Relaxed surfaces of CsSc2Zr2N5 (P63/mmc)

Miller indices refer to the conventional cell with roughly a = 3.3 Å, c = 29.7 Å. A slab's termination, or an adsorbate's site, needn't be the most stable one. Unless it was free, the lattice is the bulk crystal's, which may come from another functional.

A (0001) slab (4 Cs, 20 N, 8 Sc and 8 Zr atoms), relaxed in r2SCAN with the first 30 atoms held:
40
Lattice="3.2843 0 0 0 5.6886 0 0 0 46.113" pbc="T T F"
N 1.642 0.948 13.073
N 0 3.792 13.073
Sc 0 1.896 14.34
Sc 1.642 4.741 14.34
N 0 0 15.623
N 1.642 2.844 15.623
Sc 1.642 0.948 16.907
Sc 0 3.792 16.907
N 0 1.896 18.173
N 1.642 4.741 18.173
Zr 0 0 19.616
Zr 1.642 2.844 19.616
N 1.642 0.948 20.585
N 0 3.792 20.585
Cs 0 1.896 23.056
Cs 1.642 4.741 23.056
N 1.642 0.948 25.528
N 0 3.792 25.528
Zr 0 0 26.497
Zr 1.642 2.844 26.497
N 0 1.896 27.94
N 1.642 4.741 27.94
Sc 1.642 0.948 29.206
Sc 0 3.792 29.206
N 0 0 30.49
N 1.642 2.844 30.49
Sc 0 1.896 31.773
Sc 1.642 4.741 31.773
N 1.642 0.948 33.04
N 0 3.792 33.04
Cs 1.642 0.828 8.47
N 0 1.868 10.643
N 1.642 4.766 10.695
Zr 1.642 2.858 11.581
Zr 0 5.674 11.673
Zr 1.642 2.83 34.44
Zr 0 0.013 34.532
N 0 1.921 35.418
N 1.642 4.713 35.47
Cs 0 3.672 37.643

A (11-22) slab (14 Cs, 70 N, 28 Sc and 28 Zr atoms), relaxed in r2SCAN with the first 52 atoms held:
140
Lattice="5.6886 0 0 0 29.9138 0 0 0 27.6665" pbc="T T F"
Sc 3.792 0.554 11.736
Sc 4.741 15.511 11.736
N 1.896 1.814 11.875
N 0.948 16.77 11.875
Zr 0 3.247 12.034
Zr 2.844 18.204 12.034
N 3.792 4.21 12.14
N 4.741 19.167 12.14
Cs 1.896 6.667 12.411
Cs 0.948 21.624 12.411
N 3.792 9.124 12.683
N 4.741 24.081 12.683
Zr 0 10.087 12.789
Zr 2.844 25.044 12.789
N 1.896 11.521 12.948
N 0.948 26.478 12.948
Sc 3.792 12.78 13.087
Sc 4.741 27.737 13.087
N 0 14.055 13.228
N 2.844 29.012 13.228
Sc 0.948 0.374 13.368
Sc 1.896 15.331 13.368
N 4.741 1.633 13.508
N 3.792 16.59 13.508
Zr 2.844 3.067 13.666
Zr 0 18.024 13.666
N 0.948 4.03 13.772
N 1.896 18.987 13.772
Cs 4.741 6.487 14.044
Cs 3.792 21.444 14.044
N 0.948 8.944 14.315
N 1.896 23.901 14.315
Zr 2.844 9.907 14.421
Zr 0 24.864 14.421
N 4.741 11.34 14.58
N 3.792 26.297 14.58
Sc 0.948 12.6 14.719
Sc 1.896 27.557 14.719
N 2.844 13.875 14.86
N 0 28.832 14.86
Sc 3.792 0.194 15.001
Sc 4.741 15.151 15.001
N 1.896 1.453 15.14
N 0.948 16.41 15.14
Zr 0 2.887 15.298
Zr 2.844 17.843 15.298
N 3.792 3.85 15.405
N 4.741 18.806 15.405
Cs 1.896 6.307 15.676
Cs 0.948 21.263 15.676
N 3.792 8.764 15.947
N 4.741 23.72 15.947
Cs 2.431 7.897 7.704
Cs 0.414 22.854 7.704
Sc 1.31 13.412 8.426
Sc 1.534 28.369 8.426
N 2.977 14.483 8.561
N 5.556 29.44 8.561
Sc 3.768 0.878 8.696
Sc 4.765 15.835 8.696
N 1.975 2.059 8.799
N 4.084 4.43 8.758
N 0.869 17.016 8.799
N 4.449 19.387 8.758
Zr 0.157 3.452 8.876
Zr 2.688 18.409 8.876
N 3.972 9.574 9.379
N 4.561 24.531 9.379
Zr 0.031 10.534 9.697
N 1.83 11.991 9.728
Zr 2.813 25.491 9.697
N 1.014 26.948 9.728
N 5.688 14.388 9.899
N 2.845 29.345 9.899
Sc 3.741 13.183 9.995
Sc 4.792 28.14 9.995
Sc 1.006 0.795 10.169
N 4.801 1.999 10.181
Zr 2.973 3.513 10.241
Sc 1.839 15.752 10.169
N 3.732 16.956 10.181
Zr 5.56 18.47 10.241
Cs 4.839 6.821 10.289
Cs 3.694 21.778 10.289
N 0.984 4.372 10.402
N 1.861 19.329 10.402
N 0.977 9.315 10.93
N 1.867 24.272 10.93
Zr 2.934 10.189 11.066
Zr 5.599 25.146 11.066
N 4.795 11.648 11.25
N 3.738 26.605 11.25
Sc 0.996 12.935 11.576
N 2.892 14.195 11.615
Sc 1.848 27.892 11.576
N 5.641 29.152 11.615
Zr 5.67 9.657 16.055
N 1.944 11.213 16.129
Zr 2.862 24.614 16.055
N 0.9 26.169 16.129
Sc 3.846 12.395 16.376
N 5.681 13.726 16.435
Sc 4.687 27.352 16.376
N 2.852 28.683 16.435
Sc 1.876 14.954 16.61
Sc 0.968 29.91 16.61
N 4.797 1.294 16.736
N 3.736 16.251 16.736
Zr 2.965 2.729 17.096
N 0.965 3.625 17.084
Zr 5.568 17.686 17.096
N 1.879 18.582 17.084
N 0.969 8.594 17.618
N 1.875 23.551 17.618
N 4.893 10.938 17.704
N 3.64 25.894 17.704
Sc 1.171 12.226 17.796
Sc 1.673 27.183 17.796
Zr 2.922 9.576 17.851
N 3.001 13.593 17.901
Zr 5.611 24.533 17.851
N 5.532 28.55 17.901
Sc 4.739 14.835 17.98
Sc 3.794 29.792 17.98
N 1.965 1.044 18.166
N 0.879 16.001 18.166
Zr 0.177 2.371 18.388
Zr 2.667 17.328 18.388
Cs 4.718 6.042 18.525
Cs 3.815 20.999 18.525
N 4.062 3.157 18.769
N 4.471 18.114 18.769
Zr 0.075 9.62 19.1
Zr 2.769 24.577 19.1
N 1.686 10.919 19.246
N 1.158 25.876 19.246
N 3.922 8.811 19.429
N 4.611 23.768 19.429
Cs 3.648 12.079 20.73
Cs 4.885 27.036 20.73

A (10-13) slab (8 Cs, 40 N, 16 Sc and 16 Zr atoms), relaxed in r2SCAN with the first 49 atoms held:
80
Lattice="3.2843 0 0 1.6422 30.9332 0 0 0 32.1218" pbc="T T F"
Sc 1.642 27.084 12.394
Zr 1.642 1.484 12.938
N 3.284 25.605 12.956
N 3.284 12.72 13.204
N 1.642 10.008 13.412
Zr 1.642 23.957 13.469
N 1.642 30.769 13.452
N 3.284 7.429 13.658
Sc 3.284 29.29 14.013
N 3.284 22.764 14.114
Zr 3.284 16.558 14.305
Cs 1.642 20.127 14.343
Sc 1.642 13.692 14.469
N 1.642 27.795 14.571
Sc 3.284 10.964 14.672
Cs 3.284 4.53 14.799
Zr 1.642 8.098 14.836
N 1.642 1.892 15.028
Sc 3.284 26.3 15.128
N 1.642 17.228 15.484
Zr 3.284 0.699 15.672
N 3.284 14.649 15.73
N 1.642 24.821 15.69
N 1.642 11.936 15.938
N 3.284 9.223 16.146
Zr 3.284 23.173 16.203
N 3.284 29.984 16.186
N 1.642 6.644 16.392
Sc 1.642 28.505 16.747
N 1.642 21.98 16.848
Zr 1.642 15.773 17.039
Cs 3.284 19.342 17.077
Sc 3.284 12.908 17.203
N 3.284 27.01 17.305
Sc 1.642 10.179 17.406
Cs 1.642 3.745 17.533
Zr 3.284 7.314 17.57
N 3.284 1.107 17.762
Sc 1.642 25.515 17.862
N 3.284 16.443 18.218
N 3.284 24.036 18.424
Zr 3.284 30.848 18.406
N 1.642 13.864 18.464
N 3.284 11.151 18.672
N 1.642 8.439 18.88
Zr 1.642 22.388 18.937
N 1.642 29.2 18.92
Sc 3.284 27.721 19.481
N 3.284 21.195 19.581
N 3.284 9.184 8.319
Cs 3.284 6.274 8.367
Zr 1.642 9.699 9.375
N 1.642 3.292 9.614
Zr 3.284 2.269 10.23
N 1.642 0.459 10.92
N 1.642 8.196 10.861
N 3.284 10.775 10.88
Sc 1.642 30.101 11.409
Cs 1.642 5.372 11.708
Zr 3.284 8.868 12.017
Sc 1.642 11.662 12.014
N 3.284 28.468 11.989
N 3.284 2.671 12.329
Zr 3.284 14.98 19.871
N 1.642 26.338 19.89
Sc 1.642 12.219 19.95
Sc 3.284 9.565 20.103
Cs 1.642 18.434 20.275
Sc 3.284 24.714 20.462
N 1.642 15.684 20.925
N 1.642 23.422 20.961
N 3.284 13.163 21.063
N 1.642 10.437 21.181
Zr 3.284 21.651 21.66
N 1.642 20.661 22.368
Sc 3.284 11.606 22.527
Zr 1.642 14.516 22.768
N 1.642 12.447 23.387
N 3.284 15.431 23.561
Cs 3.284 18.323 23.942

A (10-13) slab (8 Cs, 40 N, 16 Sc and 16 Zr atoms), relaxed in r2SCAN with the first 49 atoms held:
80
Lattice="3.2843 0 0 1.6422 30.9332 0 0 0 32.1218" pbc="T T F"
Sc 1.642 27.084 12.394
Zr 1.642 1.484 12.938
N 3.284 25.605 12.956
N 3.284 12.72 13.204
N 1.642 10.008 13.412
Zr 1.642 23.957 13.469
N 1.642 30.769 13.452
N 3.284 7.429 13.658
Sc 3.284 29.29 14.013
N 3.284 22.764 14.114
Zr 3.284 16.558 14.305
Cs 1.642 20.127 14.343
Sc 1.642 13.692 14.469
N 1.642 27.795 14.571
Sc 3.284 10.964 14.672
Cs 3.284 4.53 14.799
Zr 1.642 8.098 14.836
N 1.642 1.892 15.028
Sc 3.284 26.3 15.128
N 1.642 17.228 15.484
Zr 3.284 0.699 15.672
N 3.284 14.649 15.73
N 1.642 24.821 15.69
N 1.642 11.936 15.938
N 3.284 9.223 16.146
Zr 3.284 23.173 16.203
N 3.284 29.984 16.186
N 1.642 6.644 16.392
Sc 1.642 28.505 16.747
N 1.642 21.98 16.848
Zr 1.642 15.773 17.039
Cs 3.284 19.342 17.077
Sc 3.284 12.908 17.203
N 3.284 27.01 17.305
Sc 1.642 10.179 17.406
Cs 1.642 3.745 17.533
Zr 3.284 7.314 17.57
N 3.284 1.107 17.762
Sc 1.642 25.515 17.862
N 3.284 16.443 18.218
N 3.284 24.036 18.424
Zr 3.284 30.848 18.406
N 1.642 13.864 18.464
N 3.284 11.151 18.672
N 1.642 8.439 18.88
Zr 1.642 22.388 18.937
N 1.642 29.2 18.92
Sc 3.284 27.721 19.481
N 3.284 21.195 19.581
N 3.284 9.186 8.325
Cs 3.284 6.254 8.378
Zr 1.642 9.694 9.371
N 1.642 3.296 9.613
Zr 3.284 2.27 10.23
N 1.642 0.463 10.919
N 1.642 8.194 10.862
N 3.284 10.776 10.882
Sc 1.642 30.101 11.408
Cs 1.642 5.369 11.714
Zr 3.284 8.868 12.017
Sc 1.642 11.663 12.015
N 3.284 28.47 11.987
N 3.284 2.673 12.327
Sc 1.642 12.23 19.945
Zr 3.284 14.992 19.885
N 1.642 26.335 19.891
Sc 3.284 9.559 20.09
Cs 1.642 18.441 20.247
Sc 3.284 24.714 20.463
N 1.642 15.696 20.939
N 1.642 23.418 20.962
N 3.284 13.151 21.053
N 1.642 10.432 21.185
Zr 3.284 21.645 21.659
N 1.642 20.648 22.358
Sc 3.284 11.578 22.51
Zr 1.642 14.493 22.785
N 1.642 12.417 23.393
N 3.284 15.362 23.588
Cs 3.284 18.268 23.873

A (10-10) slab (8 Cs, 40 N, 16 Sc and 16 Zr atoms), relaxed in r2SCAN:
80
Lattice="3.2843 0 0 0 29.733 0 0 0 26.8091" pbc="T T F"
Cs 0 22.3 7.929
N 0 3.37 7.987
N 0 11.496 7.987
Sc 0 1.298 8.522
Sc 0 13.568 8.522
N 0 17.482 8.546
N 0 27.118 8.546
Zr 1.642 3.735 9.213
Zr 1.642 11.132 9.213
Zr 1.642 18.59 9.185
Zr 1.642 26.01 9.185
N 1.642 0.276 9.254
Cs 0 7.433 9.285
N 1.642 14.591 9.254
Sc 0 16.137 10.039
N 0 19.934 10.023
N 0 24.665 10.023
Sc 0 28.462 10.039
N 0 2.483 10.39
N 0 12.383 10.39
N 1.642 5.015 10.864
N 1.642 9.852 10.864
N 1.642 17.442 11.001
Cs 1.642 22.3 11.028
N 1.642 27.158 11.001
Sc 1.642 1.285 11.227
Sc 1.642 13.581 11.227
Zr 0 18.993 11.933
Zr 0 25.606 11.933
Zr 0 4.033 12.01
Zr 0 10.833 12.01
N 0 14.907 12.081
N 0 29.693 12.081
Cs 1.642 7.433 12.678
Sc 1.642 16.184 12.871
N 1.642 19.904 12.919
N 1.642 24.696 12.919
Sc 1.642 28.416 12.871
N 1.642 2.679 12.981
N 1.642 12.188 12.981
N 0 17.545 13.828
N 0 27.054 13.828
Sc 0 1.317 13.938
N 0 5.037 13.89
N 0 9.829 13.89
Sc 0 13.549 13.938
Cs 0 22.3 14.131
N 1.642 0.04 14.728
N 1.642 14.826 14.728
Zr 1.642 18.9 14.799
Zr 1.642 25.7 14.799
Zr 1.642 4.127 14.876
Zr 1.642 10.74 14.876
Sc 0 16.152 15.582
Sc 0 28.448 15.582
N 0 2.575 15.808
Cs 0 7.433 15.782
N 0 12.291 15.808
N 0 19.881 15.945
N 0 24.718 15.945
N 1.642 17.35 16.419
N 1.642 27.25 16.419
Sc 1.642 1.271 16.77
N 1.642 5.068 16.786
N 1.642 9.799 16.786
Sc 1.642 13.596 16.77
Cs 1.642 22.3 17.524
Zr 0 3.723 17.624
Zr 0 11.143 17.624
N 0 15.142 17.555
Zr 0 18.601 17.596
Zr 0 25.998 17.596
N 0 29.457 17.555
N 1.642 2.615 18.263
N 1.642 12.251 18.263
Sc 1.642 16.165 18.287
Sc 1.642 28.435 18.287
N 1.642 18.237 18.822
N 1.642 26.363 18.822
Cs 1.642 7.433 18.88

A (10-11) slab (8 Cs, 40 N, 16 Sc and 16 Zr atoms), relaxed in r2SCAN with the first 31 atoms held:
80
Lattice="3.2843 0 0 1.6422 29.8687 0 0 0 27.4765" pbc="T T F"
Sc 1.642 0.826 11.615
N 3.284 11.899 11.722
N 1.642 4.487 11.966
Sc 3.284 15.715 12.087
Zr 1.642 25.353 12.057
N 1.642 9.409 12.437
N 3.284 19.377 12.438
N 1.642 29.327 12.437
Zr 3.284 3.433 12.817
Sc 1.642 13.07 12.787
N 3.284 24.298 12.908
N 1.642 16.886 13.152
Sc 3.284 27.959 13.259
Zr 3.284 10.283 13.473
N 1.642 1.907 13.624
Cs 1.642 21.747 13.617
N 3.284 14.257 13.853
Cs 1.642 6.767 14.089
N 1.642 26.608 14.082
Zr 3.284 18.232 14.233
Sc 3.284 0.555 14.447
N 1.642 11.628 14.554
N 3.284 4.216 14.797
Sc 1.642 15.444 14.919
Zr 3.284 25.082 14.888
N 3.284 9.138 15.268
N 1.642 19.106 15.269
N 3.284 29.056 15.268
Zr 1.642 3.162 15.649
Sc 3.284 12.799 15.618
N 1.642 24.027 15.74
Cs 1.642 10.565 7.091
N 3.284 16.324 8.125
Zr 3.284 18.277 8.663
N 3.284 3.329 8.774
N 1.642 27.056 8.756
Sc 3.284 1.177 9.012
N 1.642 12.31 9.208
Sc 1.642 15.825 9.315
N 1.642 19.29 9.334
Zr 3.284 25.891 9.324
N 3.284 9.692 9.535
N 1.642 0.051 9.612
Zr 1.642 3.561 10.034
Cs 3.284 22.096 10.047
Sc 3.284 13.156 10.066
N 1.642 24.593 10.086
Sc 1.642 28.289 10.369
Zr 1.642 10.544 10.489
N 3.284 17.187 10.531
Cs 3.284 7.167 10.614
N 3.284 2.122 10.981
N 1.642 14.578 11.096
N 3.284 26.928 11.229
Zr 1.642 18.466 11.436
N 3.284 16.596 15.897
Sc 1.642 27.709 15.955
Zr 1.642 10.038 16.163
N 3.284 1.574 16.478
N 1.642 13.917 16.523
N 3.284 26.402 16.678
Zr 1.642 17.885 16.985
Cs 3.284 21.461 17.013
Sc 1.642 0.22 17.316
Cs 3.284 6.286 17.547
N 3.284 11.51 17.53
N 1.642 3.904 17.629
Zr 1.642 25.015 17.651
Sc 3.284 15.38 17.832
N 1.642 28.466 18.036
N 1.642 9.118 18.262
Sc 1.642 12.909 18.306
N 3.284 17.834 18.288
Zr 3.284 2.59 18.39
Sc 3.284 27.372 18.634
N 1.642 1.429 18.95
N 3.284 25.194 18.909
Zr 3.284 10.06 18.953
N 1.642 14.821 18.983
Cs 1.642 17.148 20.694
